Relaxed structures: amorphous Ta58Ge25Zn9Al8 oxide

A learned potential made each cell by melting and quenching, and DFT then relaxed it at 0 K.

A cell of the glass, with its volume free (Al2Ge8O67Ta18Zn3), relaxed in r2SCAN+rVV10:
98
Lattice="11.1674 0 0 0 11.1674 0 0 0 11.1674" pbc="T T T"
O 5.583 2.447 0.065
Ta 7.538 3.184 0.101
Ta 5.678 8.242 0.118
O 0.889 6.395 0.5
Ta 8.804 8.062 0.594
O 9.209 3.546 0.939
O 5.101 6.528 0.875
O 9.658 0.577 1.028
O 0.71 3.491 1.02
Ta 10.524 4.893 0.97
O 6.783 4.569 1.129
O 5.324 0.246 1.206
O 9.238 6.385 1.238
O 7.246 8.628 1.447
O 3.185 2.183 1.453
Zn 1.238 7.861 1.518
O 4.65 9.074 1.504
O 10.154 9.06 1.492
Ta 0.036 10.704 1.686
Ta 5.037 2.109 2.036
O 1.607 9.632 2.016
O 7.069 2.13 2.151
Ta 5.683 5.555 2.322
Ta 1.722 2.786 2.39
O 0.784 1.113 2.462
O 2.413 4.533 2.824
O 4.985 3.818 2.89
O 10.899 5.133 2.944
Ta 5.15 10.163 2.988
O 7.135 6.426 3.163
O 6.994 10.763 3.396
O 4.771 0.958 3.481
O 0.833 7.683 3.471
Ge 7.557 1.238 3.581
O 4.306 6.277 3.567
O 9.29 1.264 3.74
O 3.416 9.948 3.833
O 10.935 10.261 3.762
O 5.56 8.671 4.139
Ge 0.269 6.181 4.209
Ge 3.194 5.117 4.253
Ta 1.675 9.443 4.265
O 1.934 2.59 4.45
Ge 6.749 7.476 4.502
Ge 10.172 0.272 4.874
O 6.964 2.173 4.973
O 1.721 5.668 5.143
O 8.047 8.384 5.176
O 1.502 11.044 5.359
O 3.984 4.354 5.612
O 6.287 6.136 5.593
O 10.321 6.329 5.56
O 1.875 8.448 5.763
O 10.896 1.517 5.927
Ta 1.831 1.595 5.999
O 9.341 10.539 6.073
O 6.608 11.034 6.186
Ge 7.805 9.737 6.297
O 3.606 1.116 6.633
Ta 6.773 1.719 6.813
Ta 5.266 5.191 6.795
Zn 1.962 6.87 6.802
O 6.023 3.501 7.223
Ge 10.232 5.813 7.243
O 10.072 4.076 7.346
O 3.761 6.476 7.296
O 8.496 1.791 7.389
O 4.643 9.263 7.533
O 1.18 2.433 7.628
Ta 10.418 2.276 7.875
O 7.671 9.069 7.866
O 8.928 6.682 7.99
O 10.64 8.954 7.968
Ta 4.035 10.955 7.975
O 0.589 6.276 8.102
O 2.134 10.511 8.069
O 5.938 6.298 8.254
Al 4.732 7.638 8.26
O 5.729 0.918 8.385
O 10.646 0.324 8.602
Al 9.066 8.449 8.722
Ta 0.666 9.854 9.033
Zn 7.58 5.913 9.218
O 9.928 2.345 9.694
O 7.607 4.111 9.729
O 3.917 0.141 9.841
O 1.379 8.221 9.757
Ge 0.333 6.717 9.945
O 4.446 7.985 9.912
O 9.992 7.69 10.132
O 8.947 9.859 10.082
O 10.608 5.138 10.23
Ta 9.524 0.469 10.334
O 7.385 7.479 10.387
O 6.242 9.949 10.417
Ta 5.712 0.53 10.481
O 7.663 1.219 10.457
O 0.335 10.704 10.844

A cell of the glass, with its volume free (Al3Ge8O71Ta19Zn3), relaxed in r2SCAN+rVV10:
104
Lattice="11.1336 0 0 0 11.1336 0 0 0 11.1336" pbc="T T T"
O 8.094 6.347 0.312
O 5.951 7.961 0.36
Ge 1.587 9.19 0.419
O 7.756 10.565 0.619
Al 0.626 0.984 0.758
O 0.112 8.35 0.855
O 0.096 5.589 1.005
O 10.998 2.623 1.276
O 3.716 5.215 1.611
Ta 5.44 6.358 1.579
O 2.697 9.447 1.694
O 5.456 10.338 1.701
O 10.766 10.975 1.714
O 1.974 1.317 1.848
O 7.245 1.891 1.828
O 6.836 4.679 1.799
Ge 8.356 5.858 1.976
Ge 0.113 7.046 2.023
Ta 6.985 0.11 2.528
O 4.554 7.727 2.571
O 9.073 4.172 2.682
O 7.054 6.957 2.684
Ge 7.439 3.328 2.78
O 9.676 6.797 2.8
Al 10.445 2.942 2.915
O 1.515 7.024 3.003
Ta 3.875 9.597 3.186
O 8.423 10.323 3.168
O 3.701 3.018 3.381
Ge 3.707 4.725 3.363
O 9.523 1.594 3.455
Ta 2.345 1.633 3.606
O 5.247 5.564 3.585
Ta 10.268 10.913 3.624
O 3.679 0.253 3.651
O 0.819 3.091 3.774
O 10.464 9.003 3.944
O 6.371 0.78 4.125
O 0.985 0.305 4.257
O 5.486 9.296 4.265
Ta 6.025 7.474 4.372
O 6.975 3.364 4.463
O 2.47 5.216 4.498
O 2.599 8.984 4.45
O 7.812 8.179 4.732
Ta 2.129 7.156 4.893
Ta 9.588 7.788 5.149
O 4.181 7.23 5.267
O 9.062 5.895 5.394
Zn 1.253 3.798 5.543
O 0.4 7.253 5.49
O 9.942 0 5.565
O 4.556 1.813 5.629
Ta 6.386 1.978 5.682
O 2.234 2.043 5.832
O 9.444 2.979 5.976
O 6.33 6.67 6.081
Zn 1.258 0.377 6.301
O 7.588 0.75 6.493
O 4.511 4.611 6.503
Ge 9.504 4.689 6.549
O 0.093 4.895 6.655
Ta 9.39 1.3 6.836
O 2.53 6.502 6.843
O 9.579 8.575 6.853
Ta 4.689 6.404 7.017
Ta 3.737 2.849 7.118
O 5.97 2.627 7.489
O 2.175 3.911 7.484
O 11.094 0.907 7.695
O 4.099 8.253 7.88
O 8.589 4.703 8.029
O 1.782 10.369 8.048
Ta 1.346 5.59 8.182
O 3.884 1.471 8.433
O 0.287 7.187 8.48
Ge 10.014 8.227 8.526
O 8.812 1.904 8.582
O 5.896 6.42 8.588
O 4.279 3.872 8.955
Ta 3.116 9.334 8.951
O 8.694 7.263 9.122
Al 0.39 11.089 9.164
Ge 8.48 3.458 9.289
O 0.205 4.472 9.273
O 10.291 9.749 9.379
Ta 5.445 2.223 9.505
O 6.868 8.973 9.504
O 2.65 5.698 9.556
O 6.857 3.448 9.871
O 6.221 0.573 9.987
Ta 6.991 7.086 9.951
O 2.266 8.239 10.21
O 4.279 10.107 10.167
O 10.766 1.084 10.378
Ta 3.682 4.424 10.679
O 1.461 10.74 10.731
O 9.338 3.808 10.751
O 5.262 5.669 10.921
Ta 6.089 9.998 10.887
O 4.57 2.739 11.125
O 1.979 3.623 11.072
Ta 0.084 4.056 11.102
Zn 9.469 10.942 11.102

A cell of the glass, with its volume free (Al2Ge8O67Ta18Zn3), relaxed in r2SCAN+rVV10:
98
Lattice="11.1136 0 0 0 11.1136 0 0 0 11.1136" pbc="T T T"
Ta 7.855 7.674 0.017
O 4.947 0.065 0.06
O 10.23 0.322 0.114
O 11.023 4.468 0.237
O 4.209 2.441 0.262
O 7.469 10.928 0.332
O 8.719 6.114 0.373
O 6.125 7.64 0.57
Al 9.303 4.505 0.725
O 2.424 7.232 0.725
O 0.534 9.322 0.688
Ta 3.159 0.912 1.02
O 1.876 2.583 1.024
O 5.462 4.918 1.083
O 3.26 9.732 1.397
O 8.475 8.677 1.596
Ta 6.328 0.358 1.711
Ta 11.034 10.927 1.768
O 6.858 2.026 2
O 1.631 0.396 2.143
Zn 5.6 6.588 2.089
O 4.445 0.791 2.372
Zn 6.766 3.876 2.427
O 8.655 4.274 2.351
O 2.615 5.034 2.357
Ge 2.42 6.74 2.395
Ge 1.67 3.524 2.494
O 10.02 1.153 2.65
O 5.776 9.644 2.628
O 3.986 7.468 2.943
Ge 4.064 9.273 2.879
O 0.119 3.873 3.144
Ge 7.573 8.995 3.059
O 10.6 9.7 3.13
O 7.751 10.845 3.13
O 10.033 6.378 3.32
O 1.32 7.626 3.362
O 6.7 7.429 3.501
O 2.645 2.733 3.719
O 5.395 3.858 3.736
Ta 10.629 7.995 3.975
Ta 9.655 4.536 4.075
Ta 9.088 0.945 4.328
O 3.362 10.018 4.288
O 8.651 8.501 4.441
O 9.082 2.772 4.681
Ta 4.107 3.207 4.824
O 8.004 5.308 4.752
O 10.431 0.291 5.357
Ta 7.363 6.984 5.354
O 4.331 1.441 5.515
O 7.725 0.532 5.64
O 3.362 4.672 5.724
O 10.643 5.076 5.699
O 5.682 6.449 5.832
O 10.984 7.97 5.775
Ta 3.679 10.809 5.993
O 5.464 10.254 6.177
O 5.516 3.813 6.636
O 2.107 0.572 6.734
Al 4.641 5.378 6.7
O 8.826 6.7 6.736
O 7.179 8.535 6.68
O 3.19 9.109 6.941
O 1.737 6.79 7.009
Ta 10.985 6.375 7.058
Ta 7.01 10.763 7.131
Zn 10.568 10.802 7.094
O 8.844 10.055 7.562
O 6.26 1.305 7.785
Ge 6.411 3.026 7.894
O 8.116 3.42 8.036
O 4.184 6.294 8.123
Ta 2.956 7.711 8.113
Ta 8.523 8.153 8.082
O 3.925 0.124 8.403
O 10.323 7.591 8.396
O 0.413 5.16 8.536
Ta 2.029 0.695 8.659
O 0.428 10.89 8.656
O 6.436 9.991 8.919
O 8.573 0.94 9.125
O 2.079 2.484 9.128
O 10.716 2.721 9.225
O 5.592 3.742 9.311
O 7.449 7.189 9.257
Ge 8.988 2.654 9.383
O 1.583 8.024 9.413
Ge 4.888 10.33 9.614
O 3.887 8.862 9.744
Ta 0.936 3.989 9.868
O 8.862 9.125 10.02
O 2.778 4.72 10.331
Ge 8.839 10.853 10.371
O 2.361 11.05 10.547
Ta 4.502 4.124 10.778
O 8.465 3.312 10.879
Ta 2.127 8.897 11.003

A cell of the glass, with its volume free (Al3Ge8O70Ta19Zn2), relaxed in r2SCAN+rVV10:
102
Lattice="11.1508 0 0 0 11.1508 0 0 0 11.1508" pbc="T T T"
O 6.753 4.359 0.142
Ta 0.897 1.156 0.448
O 6.788 0.113 0.51
O 3.951 4.881 0.518
Ge 8.005 5.571 0.533
Ta 2.584 6.077 0.731
O 9.262 8.849 0.705
O 4.422 10.259 0.697
Ge 2.84 9.529 0.78
Ge 9.359 2.223 1.045
O 9.288 4.43 1.132
O 9.876 0.453 1.182
Ta 6.182 2.799 1.334
O 3.006 7.864 1.344
O 1.156 5.12 1.408
O 1.595 10.544 1.501
O 7.245 6.769 1.602
O 11.013 2.599 1.666
Ge 5.637 10.646 1.913
O 7.898 2.337 1.961
Ta 9.105 9.995 2.102
O 6.924 9.456 2.271
O 5.38 1.282 2.457
O 5.542 3.978 2.544
Ta 10.75 4.649 2.492
O 10.214 6.375 2.697
O 10.797 9.587 2.983
O 2.259 1.311 3.244
Ta 7.083 7.584 3.321
O 4.399 10.445 3.312
O 8.815 8.399 3.425
O 8.43 0.103 3.5
O 1.275 7.311 3.451
Zn 1.057 10.834 3.47
Al 10.655 7.858 3.576
O 3.917 5.75 3.732
Ta 3.918 1.208 3.939
O 9.497 3.968 3.88
O 0.951 4.302 3.868
O 6.856 5.794 3.912
O 5.384 8.111 4.029
Ta 5.42 4.577 4.406
O 4.384 2.924 4.62
Ta 2.614 6.82 4.568
O 6.453 10.333 5.016
O 6.995 3.54 5.078
O 3.034 8.51 5.21
Ta 4.713 9.537 5.189
Ta 8.067 0.135 5.311
O 10.582 7.699 5.321
O 0.818 0.028 5.354
O 9.237 1.688 5.444
O 3.696 0.188 5.542
Ta 8.805 3.511 5.533
O 7.658 7.597 5.503
Ge 1.058 4.24 5.59
O 2.114 5.598 5.913
O 1.869 2.748 6.081
O 5.443 5.578 6.101
Ge 9.235 8.23 6.25
O 6.74 1.258 6.325
O 10.613 4.315 6.337
O 9.009 9.975 6.27
Ge 6.989 6.29 6.56
Ta 1.41 1.049 6.718
O 8.385 5.197 6.682
O 5.104 8.914 6.895
Al 9.974 5.692 7.598
O 11.083 1.554 7.708
O 8.594 2.737 7.688
O 0.487 6.31 7.703
O 9.282 7.378 7.755
O 0.964 9.336 7.924
O 6.614 7.08 8.029
Ta 6.846 1.882 8.055
O 3.086 7.596 8.075
O 2.454 0.457 8.303
Ta 4.901 7.792 8.508
O 6.121 3.556 8.596
Ta 1.227 7.529 8.79
O 7.903 0.544 8.924
O 5.452 0.743 8.93
O 10.143 4.536 8.947
Ta 10.095 2.734 9.034
O 3.463 3.478 9.13
Ge 1.488 10.386 9.192
Zn 3.768 1.56 9.597
O 4.814 6.144 9.552
O 5.295 9.204 9.643
O 7.981 9.238 9.691
Ta 4.872 4.289 9.921
O 10.945 7.984 9.916
Ta 6.704 10.536 9.906
O 1.997 6.373 10.201
Al 9.219 8.081 10.228
O 2.453 9.299 10.205
O 0.382 2.463 10.272
O 8.576 6.456 10.35
O 0.302 11.061 10.26
O 8.904 2.372 10.495
O 5.107 2.505 10.99
O 2.617 1.299 11.133

A cell of the glass, with its volume free (Al3Ge8O71Ta19Zn3), relaxed in r2SCAN+rVV10:
104
Lattice="11.1028 0 0 0 11.1028 0 0 0 11.1028" pbc="T T T"
O 2.31 0.761 0.149
Ge 0.896 4.222 0.156
O 6.962 1.868 0.251
Ge 2.763 7.928 0.34
Ta 9.088 5.734 0.474
O 5.655 6.468 0.711
O 1.081 7.646 0.841
O 4.046 9.029 0.852
Ge 8.202 9.09 0.946
O 2.3 3.904 1.034
O 10.801 5.042 1.083
Ta 3.87 11.025 1.103
O 8.704 7.356 1.298
Ta 8.147 2.781 1.407
O 6.614 8.828 1.654
O 4.152 1.95 1.755
O 9.802 1.896 1.886
O 8.356 4.634 1.935
O 5.491 11.102 2.065
O 3.423 6.951 2.172
Ta 5.409 7.595 2.276
O 8.872 9.941 2.331
Al 2.934 3.07 2.391
O 6.384 3.33 2.4
O 2.671 10.585 2.496
Ge 5.74 1.661 2.695
O 7.618 1.331 2.799
Ta 9.399 0.413 3.069
O 1.951 1.946 3.315
O 0.082 10.879 3.395
O 3.327 4.369 3.497
Zn 7.097 4.738 3.531
Ge 2.699 5.962 3.452
O 6.417 6.58 3.479
O 1.019 6.385 3.67
O 4.786 8.703 3.785
Ta 1.794 0.264 3.997
O 5.075 1.648 4.31
O 9.796 8.131 4.539
O 1.978 8.771 4.552
O 8.407 5.351 4.837
Zn 7.929 7.201 4.808
O 9.053 0.334 4.907
O 3.391 6.597 5.042
Ta 0.429 7.663 5.001
O 3.35 10.726 5.128
O 10.5 3.713 5.357
Ta 3.801 8.736 5.369
O 7.794 2.884 5.573
O 1.057 1.136 5.66
Ta 4.93 0.675 5.909
Zn 9.401 9.585 5.926
O 7.567 8.601 6.05
Al 8.343 1.184 6.301
Ta 8.807 4.202 6.323
O 0.315 6.367 6.339
O 6.67 0.793 6.42
Ta 0.4 2.636 6.526
Ge 4.195 5.896 6.546
O 5.18 7.391 6.454
O 0.315 9.186 6.471
O 5.113 9.823 6.517
O 4.867 4.334 6.757
O 3.997 1.804 6.964
O 1.71 3.906 6.975
O 9.559 2.232 7.109
O 2.868 8.605 7.125
O 7.684 5.729 7.244
O 9.005 10.832 7.353
Ta 6.46 8.69 7.594
O 2.913 6.038 7.722
O 10.46 4.336 7.996
Ta 1.093 5.545 7.966
Ta 1.465 9.357 8.035
Al 4.511 3.122 8.056
O 0.337 1.796 8.371
O 8.075 3.553 8.377
O 2.161 0.017 8.452
O 6.676 10.431 8.527
O 0.775 7.49 8.592
O 8.225 8.478 8.56
O 5.831 2.188 8.825
Ge 7.206 5.039 8.768
O 10.826 9.773 9.036
O 5.701 7.681 9.067
Ta 8.887 10.124 9.138
Ta 9.754 2.705 9.171
O 3.167 2.803 9.224
O 5.46 4.927 9.25
O 8.778 1.101 9.502
Ta 1.922 1.53 9.6
O 1.271 5.068 9.772
Ta 6.395 0.777 9.858
O 1.964 9.006 10.093
O 7.713 5.791 10.245
Ge 5.088 6.442 10.17
O 10.181 6.6 10.21
O 4.768 0.178 10.44
O 3.373 6.657 10.402
Ta 0.087 8.146 10.374
O 0.346 2.675 10.491
O 9.028 3.542 10.825
O 7.618 10.277 10.778
O 9.72 9.249 10.991

A cell of the glass, with its volume free (Al2Ge8O67Ta18Zn3), relaxed in r2SCAN+rVV10:
98
Lattice="10.9264 0 0 0 10.9264 0 0 0 10.9264" pbc="T T T"
O 7.217 1.143 0.131
O 6.462 9.467 0.086
O 9.882 1.301 0.19
Zn 1.569 4.242 0.262
Ta 6.589 6.111 0.3
O 4.42 0.521 0.522
O 10.412 4.521 0.708
O 3.847 8.611 0.842
O 5.665 4.483 0.858
Ge 5.051 9.859 1.009
O 1.426 0.408 1.077
O 2.726 6.381 1.219
Al 8.503 1.454 1.281
Ta 3.08 1.583 1.4
O 10.153 7.058 1.364
O 7.959 5.503 1.621
O 5.739 7.106 1.831
O 7.703 2.96 1.969
O 2.298 3.376 1.952
O 10.618 9.694 2.038
Ta 9.298 4.323 2.18
Ge 6.046 3.605 2.314
Ta 3.943 7.248 2.446
O 10.023 2.427 2.47
O 4.587 2.619 2.56
Ge 9.875 8.226 2.601
O 2.08 8.473 2.616
O 5.636 10.1 2.687
O 2.992 0.329 2.832
O 8.359 0.407 2.805
Ta 1.411 10.13 2.855
O 8.207 8.608 2.986
O 4.025 5.483 3.193
Ge 9.65 1.272 3.728
Ta 3.028 3.922 3.654
O 9.897 5.143 3.722
Ta 7.074 9.827 3.841
O 6.401 4.303 3.891
O 1.517 4.896 4.128
O 4.045 8.136 4.117
O 10.923 0.167 4.209
O 10.495 7.733 4.178
O 2.261 2.251 4.394
Ta 0.268 6.089 4.931
O 1.801 9.776 4.868
O 9.19 2.162 5.11
O 7.331 0.175 5.229
O 6.473 8.65 5.168
O 4.053 3.716 5.342
Ge 2.817 8.416 5.345
O 1.824 7.024 5.572
Ta 5.841 4.422 5.742
O 5.182 6.223 5.715
Al 0.36 10.513 5.925
O 6.683 2.663 6.061
Ta 2.295 2.254 6.265
O 0.537 3.162 6.287
Ge 5.485 7.804 6.365
Ta 8.033 1.461 6.487
O 10.556 5.536 6.549
O 1.359 0.745 6.734
O 7.46 5.236 6.725
O 3.961 8.683 6.674
O 9.58 10.745 6.74
O 3.905 1.423 7.009
O 0.578 9.106 7.048
O 8.965 2.977 7.488
O 8.983 7.678 7.516
O 2.427 3.623 7.726
Ta 10.532 3.854 7.743
O 5.253 4.231 7.681
O 6.362 7.508 7.855
Ta 9.88 9.227 8.127
Ta 7.805 6.283 8.221
O 7.219 1.363 8.322
Zn 1.849 9.577 8.523
Ge 3.863 3.839 8.647
Ge 3.999 0.889 8.671
Zn 6.639 3.168 8.845
O 5.202 10.573 8.85
O 9.649 5.348 8.915
O 8.302 9.883 9.02
O 0.214 2.704 9.132
O 2.638 8.025 9.149
O 2.469 0.309 9.255
O 0.059 10.542 9.264
O 4.618 2.405 9.446
O 7.023 4.918 9.534
O 10.549 8.058 9.585
Ta 6.899 10.837 9.703
O 3.378 4.909 9.903
Ta 0.579 1.131 10.249
O 1.144 5.959 10.238
O 5.112 6.803 10.206
Ta 3.211 6.805 10.342
O 8.111 6.954 10.268
Ta 10.267 6.455 10.456
O 2.145 2.348 10.743
